Relaxed structures: I4/mmm Bi2O2Te(103) on R-3m Ca2AsI(0001)

3 cells of Bi2O2Te(103) on 6 of Ca2AsI(0001), with [3-1-1] along [1-210]; the film is strained by −0.5% and −4.1% in the plane and +2.3% along its normal. The learned potential PET-MAD placed the film on the substrate, for up to three pairs of terminations. DFT then relaxed up to 6 Å on each side of the interface, with the rest of the substrate held and the rest of the film rigid, and the same atoms of each slab alone.

The interface (18 As, 48 Bi, 36 Ca, 18 I, 48 O and 24 Te atoms), relaxed in r2SCAN+rVV10:
192
Lattice="-8.7439 0 0 -2.186 -11.3587 0 0 0 60.48" pbc="T T F"
I -4.5 -10.173 7.103
I -6.686 -6.387 7.103
I -8.872 -2.601 7.103
Ca -4.523 -7.662 9.117
Ca -6.709 -3.876 9.117
Ca -0.151 -0.09 9.117
Ca -6.443 -11.298 9.308
Ca -8.629 -7.511 9.308
Ca -2.071 -3.725 9.308
As -2.188 -8.838 10.537
As -4.374 -5.052 10.537
As -6.56 -1.265 10.537
As -6.562 -8.841 10.795
As -8.748 -5.055 10.795
As -2.19 -1.269 10.795
Ca -8.802 -10.132 12.062
Ca -4.321 -10.07 12.144
Ca -6.507 -6.284 12.144
Ca -2.244 -6.346 12.062
Ca -4.43 -2.56 12.062
Ca -8.693 -2.498 12.144
I -8.744 -7.572 14.353
I -4.372 -7.572 14.353
I -6.558 -3.786 14.353
I -2.186 -3.786 14.353
I -4.372 0 14.353
I 0 0 14.353
Ca -6.558 -8.835 16.612
Ca -2.186 -8.835 16.612
Ca -8.744 -5.048 16.612
Ca -4.372 -5.048 16.612
Ca -6.558 -1.262 16.612
Ca -2.186 -1.262 16.612
As -8.744 -10.097 18.055
As -4.372 -10.097 18.055
As -6.558 -6.31 18.055
As -2.186 -6.31 18.055
As -8.744 -2.524 18.055
As -4.372 -2.524 18.055
Ca -8.744 -7.572 19.498
Ca -4.372 -7.572 19.498
Ca -6.558 -3.786 19.498
Ca -2.186 -3.786 19.498
Ca -4.372 0 19.498
Ca 0 0 19.498
I -6.558 -8.835 21.757
I -2.186 -8.835 21.757
I -8.744 -5.048 21.757
I -4.372 -5.048 21.757
I -6.558 -1.262 21.757
I -2.186 -1.262 21.757
Ca -8.699 -10.058 24.03
Ca -4.397 -10.102 23.97
Ca -6.597 -6.344 23.978
Ca -8.788 -2.544 23.967
Ca -4.322 -2.502 24.016
Ca -2.145 -6.286 24.05
As -10.917 -11.342 25.319
As -6.546 -3.791 25.297
As -4.359 -7.562 25.358
As -6.544 -11.355 25.513
As -2.201 -3.786 25.549
As -8.755 -7.578 25.557
Ca -6.622 -1.315 26.728
Ca -2.281 -8.896 26.83
Ca -4.483 -5.088 26.807
Ca -6.438 -8.774 26.947
Ca -8.635 -4.965 26.943
Ca -2.052 -1.195 26.94
I -4.301 -10.09 28.924
I -6.527 -6.222 28.932
I -8.507 -2.44 28.865
O -4.825 -4.184 31.415
O -4.157 -0.499 31.408
O -5.562 -8.026 31.551
Te -1.169 -5.144 32.049
Te -1.912 -8.93 32.127
Bi -7.775 -7.553 32.082
Bi -7.07 -3.773 32.066
Bi -6.309 -0.004 32.099
Bi -5.085 -9.996 32.29
Bi -4.364 -6.171 32.298
Bi -3.663 -2.431 32.307
Te -0.482 -1.344 32.351
O -7.226 -9.692 32.93
O -6.495 -5.814 32.9
O -5.762 -2.07 32.969
O -8.87 -11.293 34.316
O -8.12 -7.504 34.279
O -7.43 -3.726 34.302
Bi -2.375 -10.853 34.859
Bi -1.618 -7.069 34.888
Bi -0.903 -3.25 34.868
Te -4.624 -8.322 35.008
Te -3.909 -4.544 34.99
Te -3.177 -0.758 35.079
Bi -7.658 -9.555 35.231
Bi -6.94 -5.755 35.234
Bi -6.212 -1.983 35.243
O -9.79 -9.072 35.841
O -9.079 -5.353 35.841
O -8.372 -1.541 35.845
O -2.812 -10.725 37.25
O -2.084 -6.939 37.25
O -1.355 -3.153 37.25
Bi -5.001 -10.226 37.915
Bi -4.272 -6.44 37.915
Bi -3.543 -2.654 37.915
Te -7.279 -7.724 38.013
Te -6.55 -3.938 38.013
Te -5.822 -0.151 38.013
Bi -10.293 -9.02 38.122
Bi -9.564 -5.233 38.122
Bi -8.836 -1.447 38.122
O -3.735 -8.518 38.783
O -3.006 -4.731 38.783
O -2.278 -0.945 38.783
O -5.434 -10.133 40.216
O -4.705 -6.347 40.216
O -3.977 -2.561 40.216
Bi -7.622 -9.634 40.881
Bi -6.894 -5.848 40.881
Bi -6.165 -2.061 40.881
Te -10.629 -10.918 40.978
Te -9.901 -7.132 40.978
Te -9.172 -3.345 40.978
Bi -4.171 -8.427 41.087
Bi -3.442 -4.641 41.087
Bi -2.713 -0.855 41.087
O -6.356 -7.925 41.748
O -5.628 -4.139 41.748
O -4.899 -0.353 41.748
O -8.056 -9.541 43.181
O -7.327 -5.754 43.181
O -6.598 -1.968 43.181
Bi -10.244 -9.041 43.846
Bi -9.515 -5.255 43.846
Bi -8.787 -1.469 43.846
Te -4.507 -10.325 43.944
Te -3.779 -6.539 43.944
Te -3.05 -2.753 43.944
Bi -6.792 -7.835 44.053
Bi -6.064 -4.049 44.053
Bi -5.335 -0.263 44.053
O -9.707 -11.119 44.714
O -8.978 -7.333 44.714
O -8.25 -3.547 44.714
O -1.933 -8.948 46.147
O -1.205 -5.162 46.147
O -0.476 -1.376 46.147
Bi -4.122 -8.449 46.812
Bi -3.393 -4.663 46.812
Bi -2.664 -0.877 46.812
Te -7.129 -9.733 46.909
Te -6.4 -5.947 46.909
Te -5.671 -2.161 46.909
Bi -10.143 -11.029 47.019
Bi -9.414 -7.243 47.019
Bi -8.685 -3.457 47.019
O -3.585 -10.527 47.679
O -2.856 -6.741 47.679
O -2.127 -2.954 47.679
O -4.613 -8.35 49.085
O -3.884 -4.564 49.085
O -3.156 -0.777 49.085
Bi -6.761 -7.898 49.658
Bi -6.032 -4.112 49.658
Bi -5.304 -0.326 49.658
Te -9.788 -9.135 49.86
Te -9.059 -5.349 49.86
Te -8.331 -1.563 49.86
Bi -4.053 -10.407 50.071
Bi -3.324 -6.621 50.071
Bi -2.595 -2.835 50.071
O -6.29 -9.945 50.604
O -5.561 -6.159 50.604
O -4.833 -2.373 50.604
O -7.195 -7.807 51.985
O -6.466 -4.021 51.985
O -5.738 -0.235 51.985
Bi -10.058 -11.227 52.587
Bi -9.329 -7.441 52.587
Bi -8.601 -3.655 52.587
Te -3.734 -8.535 52.736
Te -3.006 -4.749 52.736
Te -2.277 -0.963 52.736
Bi -6.67 -9.879 52.821
Bi -5.941 -6.093 52.821
Bi -5.213 -2.307 52.821
O -8.836 -9.432 53.414
O -8.107 -5.646 53.414
O -7.378 -1.859 53.414

The strained slab of I4/mmm Bi2O2Te(103) alone (48 Bi, 48 O and 24 Te atoms), relaxed in r2SCAN+rVV10:
120
Lattice="-8.7439 0 0 -2.186 -11.3587 0 0 0 35.84" pbc="T T F"
O -5.584 -8.005 6.928
O -4.855 -4.219 6.928
O -4.127 -0.433 6.928
Bi -8.51 -11.34 7.559
Bi -7.781 -7.554 7.558
Bi -7.052 -3.768 7.559
Te -1.915 -8.93 7.66
Te -1.186 -5.144 7.66
Te -0.458 -1.358 7.66
Bi -5.106 -9.967 7.768
Bi -4.377 -6.18 7.768
Bi -3.648 -2.394 7.768
O -7.227 -9.635 8.405
O -6.499 -5.849 8.405
O -5.77 -2.062 8.405
O -8.866 -11.287 9.764
O -8.137 -7.501 9.764
O -7.409 -3.715 9.764
Bi -2.362 -10.832 10.32
Bi -1.634 -7.046 10.32
Bi -0.905 -3.26 10.32
Te -4.634 -8.323 10.489
Te -3.905 -4.537 10.489
Te -3.177 -0.75 10.489
Bi -7.67 -9.542 10.71
Bi -6.941 -5.756 10.71
Bi -6.212 -1.97 10.71
O -9.812 -9.101 11.302
O -9.083 -5.314 11.302
O -8.354 -1.528 11.302
O -2.821 -10.712 12.705
O -2.093 -6.926 12.705
O -1.364 -3.14 12.705
Bi -5.01 -10.213 13.37
Bi -4.281 -6.427 13.37
Bi -3.552 -2.64 13.37
Te -7.288 -7.711 13.468
Te -6.559 -3.925 13.468
Te -5.831 -0.138 13.468
Bi -10.302 -9.007 13.577
Bi -9.573 -5.22 13.577
Bi -8.845 -1.434 13.577
O -3.744 -8.505 14.238
O -3.015 -4.718 14.238
O -2.287 -0.932 14.238
O -5.443 -10.12 15.671
O -4.714 -6.334 15.671
O -3.986 -2.547 15.671
Bi -7.631 -9.621 16.336
Bi -6.903 -5.835 16.336
Bi -6.174 -2.048 16.336
Te -10.638 -10.905 16.433
Te -9.91 -7.119 16.433
Te -9.181 -3.332 16.433
Bi -4.18 -8.414 16.543
Bi -3.451 -4.628 16.543
Bi -2.722 -0.842 16.543
O -6.366 -7.912 17.203
O -5.637 -4.126 17.203
O -4.908 -0.34 17.203
O -8.065 -9.528 18.636
O -7.336 -5.741 18.636
O -6.607 -1.955 18.636
Bi -10.253 -9.028 19.302
Bi -9.524 -5.242 19.302
Bi -8.796 -1.456 19.302
Te -4.516 -10.312 19.399
Te -3.788 -6.526 19.399
Te -3.059 -2.74 19.399
Bi -6.801 -7.822 19.508
Bi -6.073 -4.036 19.508
Bi -5.344 -0.25 19.508
O -9.716 -11.106 20.169
O -8.987 -7.32 20.169
O -8.259 -3.534 20.169
O -1.942 -8.935 21.602
O -1.214 -5.149 21.602
O -0.485 -1.363 21.602
Bi -4.131 -8.436 22.267
Bi -3.402 -4.65 22.267
Bi -2.673 -0.864 22.267
Te -7.138 -9.72 22.365
Te -6.409 -5.934 22.365
Te -5.681 -2.148 22.365
Bi -10.152 -11.016 22.474
Bi -9.423 -7.23 22.474
Bi -8.694 -3.443 22.474
O -3.594 -10.514 23.135
O -2.865 -6.728 23.135
O -2.136 -2.942 23.135
O -4.622 -8.337 24.54
O -3.893 -4.551 24.54
O -3.165 -0.764 24.54
Bi -6.77 -7.885 25.113
Bi -6.041 -4.099 25.113
Bi -5.313 -0.313 25.113
Te -9.797 -9.122 25.315
Te -9.068 -5.336 25.315
Te -8.34 -1.55 25.315
Bi -4.062 -10.394 25.526
Bi -3.333 -6.608 25.526
Bi -2.604 -2.822 25.526
O -6.299 -9.932 26.059
O -5.571 -6.146 26.059
O -4.842 -2.36 26.059
O -7.204 -7.794 27.44
O -6.475 -4.008 27.44
O -5.747 -0.222 27.44
Bi -10.067 -11.214 28.043
Bi -9.338 -7.428 28.043
Bi -8.61 -3.642 28.043
Te -3.743 -8.522 28.191
Te -3.015 -4.736 28.191
Te -2.286 -0.95 28.191
Bi -6.679 -9.866 28.276
Bi -5.95 -6.08 28.276
Bi -5.222 -2.294 28.276
O -8.845 -9.419 28.869
O -8.116 -5.633 28.869
O -7.387 -1.846 28.869
